Relaxed surfaces of Mo3Sb7 (Im-3m)

Miller indices refer to the conventional cell with roughly a = 9.6 Å. A slab's termination, or an adsorbate's site, needn't be the most stable one. Unless it was free, the lattice is the bulk crystal's, which may come from another functional.

A (211) slab with H added as an adsorbate (1 H, 18 Mo and 42 Sb atoms), relaxed in RPBE with the first 30 atoms held:
61
Lattice="8.4183 0 0 0 13.747 0 0 0 26.4852" pbc="T T F"
Sb 3.416 0.078 6.156
Sb 1.436 10.518 6.286
Sb 4.228 5.041 7.118
Sb 4.268 8.739 7.144
Mo 6.267 6.871 7.345
Sb 6.573 11.706 7.316
Sb 6.458 2.053 7.364
Mo 3.778 11.479 7.448
Sb 0.789 6.864 7.451
Mo 3.747 2.368 7.568
Sb 7.48 4.578 8.63
Sb 7.441 9.159 8.643
Mo 1.954 4.504 8.659
Mo 1.928 9.213 8.665
Sb 4.712 0.001 8.816
Sb 1.355 1.791 8.807
Mo 7.54 0.011 8.871
Sb 1.441 12.005 8.977
Sb 2.742 6.858 9.998
Sb 5.674 6.866 10.027
Sb 4.224 10.306 9.994
Sb 4.234 3.439 10.071
Sb 6.99 1.751 11.039
Sb 6.993 11.994 11.053
Mo 0.825 0 11.229
Mo 6.529 4.526 11.327
Sb 0.939 4.631 11.285
Sb 0.919 9.112 11.278
Mo 6.508 9.222 11.347
Sb 3.636 13.745 11.506
Sb 7.583 6.874 12.467
Mo 4.727 11.392 12.64
Sb 1.867 2.244 12.709
Mo 4.693 2.353 12.667
Mo 1.953 6.875 12.707
Sb 1.894 11.51 12.699
Sb 4.234 5.151 12.959
Sb 4.223 8.592 12.965
Sb 6.985 3.432 13.9
Sb 0.068 0.021 14.008
Sb 5.56 0.007 13.956
Sb 7.028 10.308 13.991
Sb 1.507 5.22 14.962
Sb 1.421 8.593 14.987
Sb 6.55 6.847 15.177
Mo 3.752 6.863 15.191
Mo 0.901 11.402 15.326
Sb 3.789 11.454 15.326
Sb 3.728 2.313 15.368
Mo 0.791 2.443 15.357
Mo 7.611 4.427 16.41
Mo 7.5 9.122 16.543
Sb 2.028 0.024 16.551
Mo 4.945 13.726 16.634
Sb 4.798 4.83 16.688
Sb 4.717 8.934 16.677
Sb 6.986 11.868 16.821
Sb 6.873 1.769 16.889
H 0.707 3.455 16.95
Sb 1.393 10.099 17.707
Sb 7.869 6.764 17.805

A (211) slab with H added as an adsorbate (1 H, 18 Mo and 42 Sb atoms), relaxed in RPBE with the first 30 atoms held:
61
Lattice="8.4183 0 0 0 13.747 0 0 0 26.4852" pbc="T T F"
Sb 3.416 0.078 6.156
Sb 1.436 10.518 6.286
Sb 4.228 5.041 7.118
Sb 4.268 8.739 7.144
Mo 6.267 6.871 7.345
Sb 6.573 11.706 7.316
Sb 6.458 2.053 7.364
Mo 3.778 11.479 7.448
Sb 0.789 6.864 7.451
Mo 3.747 2.368 7.568
Sb 7.48 4.578 8.63
Sb 7.441 9.159 8.643
Mo 1.954 4.504 8.659
Mo 1.928 9.213 8.665
Sb 4.712 0.001 8.816
Sb 1.355 1.791 8.807
Mo 7.54 0.011 8.871
Sb 1.441 12.005 8.977
Sb 2.742 6.858 9.998
Sb 5.674 6.866 10.027
Sb 4.224 10.306 9.994
Sb 4.234 3.439 10.071
Sb 6.99 1.751 11.039
Sb 6.993 11.994 11.053
Mo 0.825 0 11.229
Mo 6.529 4.526 11.327
Sb 0.939 4.631 11.285
Sb 0.919 9.112 11.278
Mo 6.508 9.222 11.347
Sb 3.636 13.745 11.506
Sb 7.587 6.871 12.481
Mo 4.696 2.351 12.649
Mo 4.713 11.403 12.639
Sb 1.867 2.242 12.702
Sb 1.886 11.506 12.703
Mo 1.993 6.881 12.763
Sb 4.23 5.113 12.942
Sb 4.228 8.637 12.923
Sb 6.989 3.43 13.918
Sb 0.055 0.004 13.986
Sb 5.541 0.03 13.957
Sb 6.992 10.312 13.99
Sb 1.34 8.612 15.014
Mo 3.65 6.84 15.098
Sb 6.49 6.865 15.166
Sb 3.741 2.285 15.345
Mo 0.855 2.351 15.326
Sb 1.45 5.056 15.285
Mo 0.866 11.394 15.321
Sb 3.761 11.449 15.349
Mo 7.453 4.497 16.439
Mo 7.426 9.129 16.546
Sb 2.001 13.742 16.505
Sb 4.749 4.791 16.613
Mo 4.909 0 16.672
Sb 4.616 8.9 16.661
Sb 7.001 1.83 16.83
Sb 6.975 11.858 16.849
Sb 1.362 10.076 17.705
H 4.415 1.181 17.825
Sb 7.772 6.787 17.835

A (211) slab with Cl added as an adsorbate (1 Cl, 18 Mo and 42 Sb atoms), relaxed in RPBE with the first 30 atoms held:
61
Lattice="8.4183 0 0 0 13.747 0 0 0 26.4852" pbc="T T F"
Sb 3.416 0.078 6.156
Sb 1.436 10.518 6.286
Sb 4.228 5.041 7.118
Sb 4.268 8.739 7.144
Mo 6.267 6.871 7.345
Sb 6.573 11.706 7.316
Sb 6.458 2.053 7.364
Mo 3.778 11.479 7.448
Sb 0.789 6.864 7.451
Mo 3.747 2.368 7.568
Sb 7.48 4.578 8.63
Sb 7.441 9.159 8.643
Mo 1.954 4.504 8.659
Mo 1.928 9.213 8.665
Sb 4.712 0.001 8.816
Sb 1.355 1.791 8.807
Mo 7.54 0.011 8.871
Sb 1.441 12.005 8.977
Sb 2.742 6.858 9.998
Sb 5.674 6.866 10.027
Sb 4.224 10.306 9.994
Sb 4.234 3.439 10.071
Sb 6.99 1.751 11.039
Sb 6.993 11.994 11.053
Mo 0.825 0 11.229
Mo 6.529 4.526 11.327
Sb 0.939 4.631 11.285
Sb 0.919 9.112 11.278
Mo 6.508 9.222 11.347
Sb 3.636 13.745 11.506
Sb 7.588 6.873 12.477
Mo 4.716 11.395 12.641
Sb 1.874 2.248 12.682
Mo 4.698 2.343 12.656
Sb 1.892 11.498 12.689
Mo 1.979 6.872 12.753
Sb 4.226 8.622 12.938
Sb 4.229 5.118 12.953
Sb 6.993 3.428 13.909
Sb 0.056 0.018 13.963
Sb 7.005 10.316 13.986
Sb 5.54 13.745 13.974
Sb 1.373 8.613 14.994
Mo 3.689 6.849 15.128
Sb 1.459 5.077 15.193
Sb 6.513 6.859 15.166
Mo 0.85 2.364 15.298
Mo 0.888 11.413 15.299
Sb 3.759 2.274 15.36
Sb 3.796 11.473 15.353
Mo 7.473 4.494 16.426
Sb 1.941 0.013 16.472
Mo 7.453 9.139 16.532
Sb 4.771 4.8 16.627
Sb 4.663 8.913 16.663
Sb 7.031 1.817 16.848
Sb 7.011 11.874 16.803
Mo 4.902 13.739 16.827
Sb 1.404 10.068 17.672
Sb 7.827 6.795 17.813
Cl 4.502 13.479 19.116

A (211) slab with Cl added as an adsorbate (1 Cl, 18 Mo and 42 Sb atoms), relaxed in RPBE with the first 30 atoms held:
61
Lattice="8.4183 0 0 0 13.747 0 0 0 26.4852" pbc="T T F"
Sb 3.416 0.078 6.156
Sb 1.436 10.518 6.286
Sb 4.228 5.041 7.118
Sb 4.268 8.739 7.144
Mo 6.267 6.871 7.345
Sb 6.573 11.706 7.316
Sb 6.458 2.053 7.364
Mo 3.778 11.479 7.448
Sb 0.789 6.864 7.451
Mo 3.747 2.368 7.568
Sb 7.48 4.578 8.63
Sb 7.441 9.159 8.643
Mo 1.954 4.504 8.659
Mo 1.928 9.213 8.665
Sb 4.712 0.001 8.816
Sb 1.355 1.791 8.807
Mo 7.54 0.011 8.871
Sb 1.441 12.005 8.977
Sb 2.742 6.858 9.998
Sb 5.674 6.866 10.027
Sb 4.224 10.306 9.994
Sb 4.234 3.439 10.071
Sb 6.99 1.751 11.039
Sb 6.993 11.994 11.053
Mo 0.825 0 11.229
Mo 6.529 4.526 11.327
Sb 0.939 4.631 11.285
Sb 0.919 9.112 11.278
Mo 6.508 9.222 11.347
Sb 3.636 13.745 11.506
Sb 7.575 6.877 12.473
Mo 4.719 11.388 12.628
Sb 1.872 2.244 12.725
Mo 4.709 2.359 12.662
Mo 1.946 6.874 12.706
Sb 1.887 11.507 12.687
Sb 4.231 5.152 12.961
Sb 4.221 8.587 12.959
Sb 5.558 13.745 13.938
Sb 0.065 0.038 13.999
Sb 7.018 3.446 13.969
Sb 7.018 10.312 13.981
Sb 1.456 5.191 14.937
Sb 1.396 8.601 14.974
Sb 6.542 6.835 15.191
Mo 3.728 6.857 15.181
Sb 3.759 2.309 15.344
Mo 0.892 11.407 15.308
Sb 3.786 11.44 15.308
Mo 0.853 2.399 15.385
Mo 7.557 4.511 16.516
Mo 7.479 9.145 16.533
Sb 2.027 13.732 16.516
Mo 4.925 13.712 16.622
Sb 4.782 4.823 16.688
Sb 4.687 8.922 16.665
Sb 6.867 1.766 16.786
Sb 6.963 11.881 16.799
Cl 1.086 3.459 17.722
Sb 1.411 10.072 17.67
Sb 7.767 6.856 17.88

A (211) slab (18 Mo and 42 Sb atoms), relaxed in RPBE with the first 30 atoms held:
60
Lattice="8.4183 0 0 0 13.747 0 0 0 26.4852" pbc="T T F"
Sb 3.416 0.078 6.156
Sb 1.436 10.518 6.286
Sb 4.228 5.041 7.118
Sb 4.268 8.739 7.144
Mo 6.267 6.871 7.345
Sb 6.573 11.706 7.316
Sb 6.458 2.053 7.364
Mo 3.778 11.479 7.448
Sb 0.789 6.864 7.451
Mo 3.747 2.368 7.568
Sb 7.48 4.578 8.63
Sb 7.441 9.159 8.643
Mo 1.954 4.504 8.659
Mo 1.928 9.213 8.665
Sb 4.712 0.001 8.816
Sb 1.355 1.791 8.807
Mo 7.54 0.011 8.871
Sb 1.441 12.005 8.977
Sb 2.742 6.858 9.998
Sb 5.674 6.866 10.027
Sb 4.224 10.306 9.994
Sb 4.234 3.439 10.071
Sb 6.99 1.751 11.039
Sb 6.993 11.994 11.053
Mo 0.825 0 11.229
Mo 6.529 4.526 11.327
Sb 0.939 4.631 11.285
Sb 0.919 9.112 11.278
Mo 6.508 9.222 11.347
Sb 3.636 13.745 11.506
Sb 7.589 6.874 12.48
Mo 4.718 11.398 12.638
Sb 1.866 2.245 12.698
Mo 4.695 2.348 12.657
Sb 1.888 11.504 12.705
Mo 1.979 6.873 12.752
Sb 4.235 5.124 12.948
Sb 4.23 8.622 12.931
Sb 6.99 3.432 13.913
Sb 0.065 0.016 13.987
Sb 5.552 0.008 13.957
Sb 7.005 10.316 13.991
Sb 1.368 8.611 15.006
Mo 3.688 6.861 15.119
Sb 1.455 5.088 15.169
Sb 6.511 6.871 15.169
Mo 0.854 2.37 15.325
Mo 0.883 11.406 15.322
Sb 3.789 11.461 15.342
Sb 3.746 2.295 15.356
Mo 7.481 4.504 16.414
Sb 2.018 0.009 16.529
Mo 7.451 9.141 16.538
Mo 4.964 0.004 16.64
Sb 4.767 4.817 16.626
Sb 4.653 8.916 16.669
Sb 6.96 11.88 16.834
Sb 6.999 1.832 16.867
Sb 1.383 10.085 17.695
Sb 7.803 6.793 17.828

A (211) slab (18 Mo and 42 Sb atoms), relaxed in r2SCAN:
60
Lattice="8.3312 0 0 0 13.6048 0 0 0 26.3621" pbc="T T F"
Sb 3.422 13.527 7.4
Sb 1.4 3.159 7.557
Sb 4.22 4.95 8.382
Sb 4.178 8.62 8.355
Sb 6.516 2.03 8.572
Mo 6.198 6.802 8.577
Sb 6.404 11.563 8.607
Mo 3.75 2.24 8.687
Sb 0.774 6.807 8.692
Mo 3.718 11.262 8.8
Sb 7.406 9.065 9.848
Mo 1.905 4.49 9.89
Sb 7.365 4.549 9.866
Mo 1.933 9.14 9.884
Sb 1.347 11.82 9.991
Sb 4.672 13.598 10.04
Mo 7.472 13.587 10.105
Sb 1.437 1.729 10.185
Sb 4.182 3.408 11.203
Sb 2.718 6.818 11.209
Sb 5.612 6.81 11.236
Sb 4.191 10.198 11.281
Sb 6.915 11.863 12.244
Sb 6.917 1.744 12.259
Mo 0.804 0.004 12.418
Mo 6.444 4.482 12.541
Sb 0.913 4.586 12.479
Sb 0.934 9.019 12.484
Mo 6.465 9.124 12.52
Sb 3.596 0.001 12.697
Sb 7.512 6.801 13.665
Mo 4.664 2.32 13.821
Mo 4.643 11.284 13.842
Sb 1.864 2.216 13.883
Mo 1.973 6.798 13.944
Sb 1.843 11.389 13.878
Sb 4.191 5.059 14.103
Sb 4.194 8.544 14.118
Sb 6.917 10.209 15.082
Sb 5.496 13.597 15.127
Sb 6.926 3.394 15.159
Sb 0.059 13.59 15.153
Sb 1.34 5.073 16.177
Mo 3.636 6.82 16.257
Sb 6.436 6.809 16.322
Sb 1.43 8.587 16.371
Mo 0.872 2.312 16.472
Sb 3.744 2.254 16.496
Mo 0.844 11.267 16.479
Sb 3.702 11.342 16.515
Mo 7.39 9.145 17.563
Mo 7.359 4.563 17.675
Sb 2.003 13.6 17.67
Mo 4.91 0 17.785
Sb 4.593 4.773 17.79
Sb 4.704 8.844 17.755
Sb 6.888 1.853 17.98
Sb 6.93 11.787 18.007
Sb 1.377 3.644 18.805
Sb 7.686 6.88 18.962

A (211) slab (18 Mo and 42 Sb atoms), relaxed in r2SCAN with the first 20 atoms held:
60
Lattice="8.3312 0 0 0 13.6048 0 0 0 25.3802" pbc="T T F"
Sb 4.166 3.401 11.217
Sb 2.678 6.802 11.217
Sb 5.653 6.802 11.217
Sb 4.166 10.204 11.217
Sb 6.943 1.701 12.199
Sb 6.943 11.904 12.199
Mo 0.878 0 12.459
Sb 0.893 4.616 12.48
Sb 0.893 8.989 12.48
Sb 3.67 0 12.62
Mo 6.432 4.476 12.56
Mo 6.432 9.129 12.56
Sb 7.438 6.802 13.742
Mo 4.676 2.326 13.802
Mo 4.676 11.279 13.802
Sb 1.884 2.187 13.882
Mo 1.899 6.802 13.903
Sb 1.884 11.418 13.882
Sb 4.166 5.102 14.163
Sb 4.166 8.503 14.163
Sb 3.405 0 7.308
Sb 8.264 0 7.434
Sb 1.562 3.298 7.433
Sb 1.562 10.306 7.433
Sb 6.488 2.111 8.413
Sb 4.213 4.956 8.386
Sb 4.213 8.649 8.386
Sb 6.488 11.493 8.413
Mo 6.212 6.802 8.586
Mo 3.735 2.272 8.701
Sb 0.742 6.802 8.71
Mo 3.735 11.332 8.701
Sb 4.726 0 9.949
Mo 1.893 4.496 9.885
Sb 7.385 4.542 9.876
Mo 1.893 9.109 9.885
Sb 7.385 9.062 9.876
Mo 7.489 0 10.036
Sb 1.406 1.753 10.202
Sb 1.406 11.852 10.202
Sb 6.932 3.366 15.018
Sb 6.932 10.239 15.018
Sb 0.048 0 15.135
Sb 5.471 0 15.136
Sb 1.541 5.158 16.258
Mo 3.799 6.802 16.329
Sb 1.541 8.447 16.258
Mo 0.797 2.369 16.441
Mo 0.797 11.236 16.441
Sb 3.72 2.292 16.514
Sb 6.719 6.802 16.543
Sb 3.72 11.313 16.514
Mo 7.59 4.251 17.417
Mo 7.59 9.354 17.417
Sb 2.012 0 17.715
Sb 4.893 4.75 17.746
Sb 4.893 8.855 17.746
Mo 4.894 0 17.796
Sb 6.947 1.707 18.113
Sb 6.947 11.898 18.113

A (100) slab (18 Mo and 42 Sb atoms), relaxed in r2SCAN:
60
Lattice="9.62 0 0 0 9.62 0 0 0 29.01" pbc="T T F"
Sb 0 4.81 7.426
Sb 1.535 1.555 8.117
Sb 8.085 1.555 8.117
Sb 1.535 8.065 8.117
Sb 8.085 8.065 8.117
Mo 4.81 4.81 8.987
Sb 4.81 2.16 9.291
Sb 4.81 7.46 9.291
Sb 2.218 4.81 9.466
Sb 7.402 4.81 9.466
Mo 3.256 0 9.719
Mo 6.364 0 9.719
Mo 0 3.26 9.78
Mo 0 6.36 9.78
Mo 4.81 4.81 11.245
Sb 1.568 1.564 11.258
Sb 8.052 1.564 11.258
Sb 1.568 8.056 11.258
Sb 8.052 8.056 11.258
Sb 4.81 0 12.088
Sb 0 4.81 12.141
Mo 0 0 12.975
Sb 3.228 3.203 12.956
Sb 6.392 3.203 12.956
Sb 3.228 6.417 12.956
Sb 6.392 6.417 12.956
Sb 2.4 0 14.505
Sb 7.22 0 14.505
Mo 4.81 1.51 14.505
Sb 0 2.402 14.505
Mo 1.552 4.81 14.505
Mo 8.068 4.81 14.505
Sb 0 7.218 14.505
Mo 4.81 8.11 14.505
Mo 0 0 16.035
Sb 3.228 3.203 16.054
Sb 6.392 3.203 16.054
Sb 3.228 6.417 16.054
Sb 6.392 6.417 16.054
Sb 4.81 0 16.922
Sb 0 4.81 16.869
Sb 1.568 1.564 17.752
Sb 8.052 1.564 17.752
Mo 4.81 4.81 17.765
Sb 1.568 8.056 17.752
Sb 8.052 8.056 17.752
Mo 0 3.26 19.23
Mo 0 6.36 19.23
Mo 3.256 0 19.291
Mo 6.364 0 19.291
Sb 2.218 4.81 19.544
Sb 7.402 4.81 19.544
Sb 4.81 2.16 19.719
Sb 4.81 7.46 19.719
Mo 4.81 4.81 20.023
Sb 1.535 1.555 20.893
Sb 8.085 1.555 20.893
Sb 1.535 8.065 20.893
Sb 8.085 8.065 20.893
Sb 0 4.81 21.584

A (110) slab (12 Mo and 28 Sb atoms), relaxed in r2SCAN with the first 16 atoms held:
40
Lattice="8.3312 0 0 -2.7771 7.8547 0 0 0 27.6987" pbc="T T F"
Mo 0.878 1.241 11.906
Sb 3.67 1.402 11.906
Sb 0.099 3.927 11.906
Sb 5.455 3.927 11.906
Sb 1.884 6.452 11.906
Mo 4.676 6.613 11.906
Sb 6.943 0.982 13.606
Sb -1.389 6.873 13.606
Sb 1.884 2.665 14.092
Sb 3.67 5.19 14.092
Mo 4.676 2.584 14.232
Mo 0.878 5.27 14.232
Sb 4.166 0 15.307
Sb -1.389 3.927 15.307
Mo 6.432 1.343 16.382
Mo -0.878 6.512 16.382
Sb 0.833 1.178 7.368
Sb 4.721 6.677 7.368
Mo 6.428 1.346 7.776
Mo -0.874 6.509 7.776
Sb 4.166 0 8.177
Sb -1.389 3.927 8.177
Mo 4.805 2.493 9.557
Sb 1.886 2.667 9.596
Sb 3.668 5.187 9.596
Mo 0.749 5.362 9.557
Sb 6.96 0.97 10.338
Sb -1.406 6.885 10.338
Sb 0.882 1.247 16.433
Sb 4.672 6.608 16.433
Sb 4.137 2.966 16.991
Sb 1.417 4.889 16.991
Sb 2.68 0.101 18.62
Sb -0.798 2.561 18.62
Mo 1.89 2.673 18.616
Mo 3.664 5.181 18.616
Sb 6.352 5.294 18.62
Sb 2.874 7.753 18.62
Sb 3.957 3.093 20.361
Sb 1.597 4.762 20.361

A (111) slab (24 Mo and 56 Sb atoms), relaxed in r2SCAN:
80
Lattice="13.6048 0 0 6.8024 11.7821 0 0 0 25.4904" pbc="T T F"
Sb 0 0 7.424
Sb 13.605 5.515 8.075
Sb 11.579 9.024 8.075
Sb 15.631 9.024 8.075
Mo 2.422 1.398 8.228
Mo 11.183 1.398 8.228
Mo 6.802 8.985 8.228
Sb 5.014 0.84 8.709
Sb 8.591 0.84 8.709
Sb 3.234 3.922 8.709
Sb 10.37 3.922 8.709
Sb 5.023 7.02 8.709
Sb 8.582 7.02 8.709
Sb 13.605 2.666 9.052
Mo 11.307 6.528 9.118
Mo 15.903 6.528 9.118
Sb 9.111 10.449 9.052
Sb 18.098 10.449 9.052
Mo 13.605 10.508 9.118
Sb 13.605 7.855 9.967
Sb 6.802 3.927 10.097
Mo 6.802 1.245 10.825
Mo 4.479 5.269 10.825
Mo 9.126 5.269 10.825
Sb 2.198 1.269 10.919
Sb 11.406 1.269 10.919
Sb 6.802 9.244 10.919
Sb 11.888 4.91 11.339
Sb 15.321 4.91 11.339
Sb 10.196 7.841 11.339
Sb 17.013 7.841 11.339
Sb 11.913 10.814 11.339
Sb 15.297 10.814 11.339
Sb 4.594 2.652 11.854
Sb 9.011 2.652 11.854
Mo 13.605 2.705 11.868
Sb 6.802 6.478 11.854
Mo 9.145 10.429 11.868
Mo 18.064 10.429 11.868
Sb 0 0 12.616
Sb 13.605 7.855 12.874
Sb 6.802 1.377 13.636
Mo 13.605 5.149 13.622
Sb 4.594 5.202 13.636
Sb 9.011 5.202 13.636
Mo 11.262 9.207 13.622
Mo 15.948 9.207 13.622
Sb 3.409 0.014 14.151
Sb 10.196 0.014 14.151
Sb 1.717 2.945 14.151
Sb 11.888 2.945 14.151
Sb 5.11 8.823 14.151
Sb 8.495 8.823 14.151
Sb 11.406 6.586 14.571
Sb 15.803 6.586 14.571
Sb 13.605 10.393 14.571
Mo 4.479 2.586 14.665
Mo 9.126 2.586 14.665
Mo 6.802 6.61 14.665
Sb 6.802 3.927 15.394
Sb 0 0 15.523
Mo 2.298 1.327 16.372
Mo 11.307 1.327 16.372
Sb 13.605 5.189 16.438
Mo 6.802 9.129 16.372
Sb 11.296 9.188 16.438
Sb 15.914 9.188 16.438
Sb 5.023 0.835 16.781
Sb 8.582 0.835 16.781
Sb 3.234 3.933 16.781
Sb 10.37 3.933 16.781
Sb 5.014 7.015 16.781
Sb 8.591 7.015 16.781
Mo 11.183 6.456 17.263
Mo 16.027 6.456 17.263
Mo 13.605 10.651 17.263
Sb 13.605 2.339 17.415
Sb 8.828 10.612 17.415
Sb 18.381 10.612 17.415
Sb 13.605 7.855 18.067

A (411) slab (30 Mo and 70 Sb atoms), relaxed in r2SCAN with the first 42 atoms held:
100
Lattice="13.6048 0 0 -6.8024 14.43 0 0 0 27.3751" pbc="T T F"
Sb -3.401 13.628 11.42
Sb 3.401 13.628 11.42
Mo 0 2.7 11.72
Sb 4.616 2.691 11.744
Sb 8.989 2.691 11.744
Mo -2.326 7.427 11.778
Mo 2.326 7.427 11.778
Sb 0 12.197 11.825
Sb 5.102 8.017 11.987
Sb 8.503 8.017 11.987
Sb 6.802 4.753 12.473
Sb 0 0.057 12.635
Sb -5.102 11.223 13.121
Sb 5.102 11.223 13.121
Sb 0 7.043 13.283
Mo -2.326 11.813 13.329
Mo 2.326 11.813 13.329
Sb 2.187 2.119 13.363
Mo 6.802 2.11 13.388
Sb 11.418 2.119 13.363
Sb 3.401 5.612 13.688
Sb 10.204 5.612 13.688
Sb -2.187 9.105 14.012
Sb 2.187 9.105 14.012
Mo 6.802 9.113 13.987
Mo -4.476 13.84 14.046
Mo 4.476 13.84 14.046
Sb 0 4.18 14.092
Sb 5.102 0 14.254
Sb 8.503 0 14.254
Sb 0 11.166 14.74
Sb 6.802 6.47 14.902
Sb 5.102 3.207 15.388
Sb 8.503 3.207 15.388
Mo 2.326 3.796 15.597
Mo 11.279 3.796 15.597
Sb 4.616 8.532 15.631
Sb 8.989 8.532 15.631
Sb 6.802 13.456 15.55
Mo 0 8.523 15.655
Sb -3.401 12.025 15.955
Sb 3.401 12.025 15.955
Sb 6.802 13.386 7.504
Sb 6.802 1.401 8.167
Sb -1.829 12.786 8.647
Sb 1.829 12.786 8.647
Sb 4.583 3.681 8.802
Sb 9.021 3.681 8.802
Mo -4.476 13.333 8.877
Mo 4.476 13.333 8.877
Sb 1.858 1.538 9.166
Sb 11.746 1.538 9.166
Sb 6.802 5.682 9.398
Sb 3.701 7.415 9.393
Sb 9.904 7.415 9.393
Mo 0 10.932 9.429
Mo 0 3.409 9.533
Sb -4.761 10.679 9.481
Sb 4.761 10.679 9.481
Mo 4.486 0.937 9.562
Mo 9.119 0.937 9.562
Sb 0 8.248 10.307
Sb 6.802 12.815 10.35
Sb -1.847 4.959 10.66
Sb 1.847 4.959 10.66
Sb -2.272 10.197 10.999
Sb 2.272 10.197 10.999
Sb 6.802 0.555 11.1
Mo 4.53 5.372 11.1
Mo 9.075 5.372 11.1
Mo 6.802 10.165 11.178
Mo 6.802 1.058 16.197
Mo 4.53 5.851 16.275
Mo 9.075 5.851 16.275
Sb 6.802 10.668 16.275
Sb 2.272 1.027 16.376
Sb 11.333 1.027 16.376
Sb -1.847 6.264 16.715
Sb 1.847 6.264 16.715
Sb 0 12.839 17.025
Sb 0 2.975 17.068
Mo 0 7.815 17.842
Mo -4.486 10.287 17.813
Mo 4.486 10.287 17.813
Mo 0 0.291 17.946
Sb 4.761 0.545 17.894
Sb 8.844 0.545 17.894
Sb 3.701 3.808 17.983
Sb 9.904 3.808 17.983
Sb 6.802 5.541 17.978
Sb -1.858 9.685 18.209
Sb 1.858 9.685 18.209
Mo -2.326 12.32 18.498
Mo 2.326 12.32 18.498
Sb 4.583 7.542 18.573
Sb 9.021 7.542 18.573
Sb -4.974 12.868 18.729
Sb 4.974 12.868 18.729
Sb 6.802 9.822 19.208
Sb 0 12.267 19.871

A (321) slab (24 Mo and 56 Sb atoms), relaxed in r2SCAN with the first 36 atoms held:
80
Lattice="8.3312 0 0 -2.7771 20.7816 0 0 0 25.7823" pbc="T T F"
Mo 3.655 9.337 10.74
Sb 6.447 9.489 10.688
Sb 7.438 2.545 10.779
Sb 6.447 13.784 11.514
Sb -0.893 6.839 11.606
Mo 1.899 6.991 11.553
Mo 3.655 13.906 11.619
Sb 4.166 1.113 11.789
Sb 4.166 16.7 11.789
Sb 4.661 11.398 12.341
Sb 2.678 4.453 12.432
Sb 5.653 4.453 12.432
Sb 1.389 9.649 12.432
Mo -1.899 18.32 12.366
Sb 4.166 20.039 12.432
Mo -0.878 11.368 12.499
Sb 0.893 18.29 12.524
Sb 4.166 7.793 13.075
Sb 1.389 12.989 13.075
Mo 1.899 15.782 13.245
Mo 6.432 1.915 13.311
Sb 0.893 2.067 13.259
Sb -0.893 15.904 13.35
Sb 0.893 6.362 14.085
Mo 1.899 20.351 14.124
Mo 6.432 6.484 14.191
Sb -0.893 20.199 14.177
Sb 6.943 9.278 14.36
Sb 4.166 14.473 14.36
Sb 7.438 3.976 14.912
Mo 0.878 10.898 14.937
Sb 4.166 2.227 15.003
Sb -1.389 12.617 15.003
Sb 2.678 17.813 15.003
Sb 5.653 17.813 15.003
Sb 3.67 10.868 15.095
Sb 0.529 19.185 7.393
Sb 1.425 1.634 8.136
Sb 3.522 16.925 8.19
Mo 0.789 16.702 8.396
Sb 6.482 0.315 8.941
Sb 4.772 14.329 9.029
Mo 3.71 0.444 9.071
Mo -0.797 14.56 9.118
Sb 4.238 3.145 9.289
Sb 1.471 8.576 9.345
Mo 6.213 4.943 9.847
Sb 2.984 11.849 9.802
Sb -0.033 12.015 9.832
Sb -1.46 17.112 9.816
Sb 0.782 4.941 9.908
Sb 1.874 18.775 9.934
Sb 4.223 6.769 9.973
Mo 4.628 18.756 9.954
Sb 1.412 15.173 10.533
Sb -1.399 20.425 10.464
Mo 1.92 2.418 10.694
Mo 1.952 3.921 15.082
Sb 6.943 0.344 15.517
Sb 4.202 5.636 15.816
Mo 4.635 8.407 15.771
Sb 1.864 8.538 15.937
Mo -1.906 15.253 15.86
Sb 0.937 15.314 15.894
Mo 4.66 12.961 16.568
Sb 1.953 12.655 16.739
Mo -1.935 19.87 16.733
Sb 6.733 6.956 16.843
Sb 0.965 19.79 16.797
Sb 1.556 1.872 17.144
Mo 3.819 3.369 17.416
Sb 5.193 10.429 17.468
Sb 4.192 15.505 17.471
Sb -0.759 17.32 17.512
Sb 6.567 3.359 17.632
Sb 1.624 4.977 17.563
Mo 2.133 17.292 17.602
Mo 7.559 0.778 18.034
Sb 4.2 18.924 18.223
Sb 4.879 1.118 18.515
